Relaxed point defects in Ti5Al2C3 (R-3m)

Each is one defect in a periodic cell, named by the atoms that it adds and removes. Nearby atoms may have rearranged, and its site needn't be the most stable one. Unless it was free, the lattice is the bulk crystal's, which may come from another functional.

P in place of one C atom (Al18C26PTi45), relaxed in r2SCAN:
90
Lattice="-3.0635 3.5374 16.1781 -7.6588 -4.4218 16.1781 -1.5318 -0.8844 32.3563" pbc="T T T"
Ti -3.051 -1.761 6.937
Ti -1.532 0.869 6.937
C -1.532 -0.884 8.082
Al -3.03 -1.749 11.547
Al -1.532 0.845 11.547
Ti -4.593 -2.652 13.804
Ti -3.062 0.001 13.818
C -6.127 -3.537 14.879
C -4.596 -0.885 14.885
C -1.531 -0.884 14.891
C -3.062 1.77 14.886
Ti -7.658 -4.421 16.175
Ti -3.064 -1.769 16.178
Ti -4.595 0.884 16.178
C -4.596 -2.653 17.465
C -3.062 0 17.471
Ti -6.129 -3.539 18.538
Ti -4.598 -0.885 18.538
Ti -3.066 1.769 18.542
Ti -1.534 -0.886 18.552
Al -7.654 -4.419 20.839
Al -6.093 -1.788 20.81
Al -3.097 -1.788 20.81
Al -4.594 0.881 20.84
Ti -7.526 -0.961 23.043
Ti -1.664 -0.961 23.043
Ti -6.123 -3.535 23.12
Ti -4.595 -0.889 23.12
Ti -3.076 1.776 23.115
C -7.651 -2.667 24.267
C -4.595 -2.653 24.274
C -6.111 0 24.267
C -3.079 0 24.267
Ti -7.663 -4.424 25.414
Ti -6.114 -1.776 25.419
Ti -3.076 -1.776 25.419
Ti -4.595 0.889 25.414
Al -6.132 -3.54 27.695
Al -7.642 -0.896 27.703
Al -4.596 -0.881 27.695
Al -1.551 -0.895 27.703
Al -3.097 1.788 27.725
Ti -7.657 -4.421 29.996
Ti -9.189 -1.769 29.982
Ti -6.124 -1.769 29.992
Ti -3.063 -1.768 29.992
Ti -4.593 0.885 29.996
C -7.659 -2.652 31.064
C -4.595 -2.653 31.066
C -6.128 0 31.063
C -3.061 0 31.064
Ti -9.189 -3.537 32.359
Ti -6.128 -3.538 32.36
Ti -7.66 -0.885 32.354
Ti -4.595 -0.884 32.356
C -9.19 -1.77 33.648
C -6.128 -1.77 33.648
C -3.064 -1.769 33.647
C -4.595 0.885 33.649
C -7.659 -4.422 33.656
Ti -7.661 -2.653 34.73
Ti -4.596 -2.654 34.72
Ti -6.129 -0.001 34.717
Ti -3.065 -0.002 34.72
Al -9.207 -3.526 37.009
Al -6.108 -3.527 37.009
Al -4.598 -0.882 37.018
Al -7.659 -0.845 36.988
Ti -7.659 -2.5 39.221
Ti -6.131 0.002 39.299
P -7.659 -4.422 40.445
C -9.198 -1.755 40.445
C -6.119 -1.755 40.445
C -4.603 0.871 40.445
Ti -7.659 -0.869 41.598
Ti -4.592 -0.886 41.592
Ti -9.323 -3.461 41.67
Ti -5.995 -3.461 41.67
Al -7.66 -2.633 43.882
Al -6.125 -0.002 43.873
Ti -9.19 -3.536 46.16
Ti -7.658 -0.882 46.17
C -9.19 -1.77 47.243
Ti -10.721 -2.652 48.537
Ti -7.66 -2.654 48.532
C -9.192 -3.536 49.826
C -7.661 -0.885 49.826
Ti -9.191 -1.77 50.909
Al -10.721 -2.674 53.187
Ti -10.722 -2.806 57.848
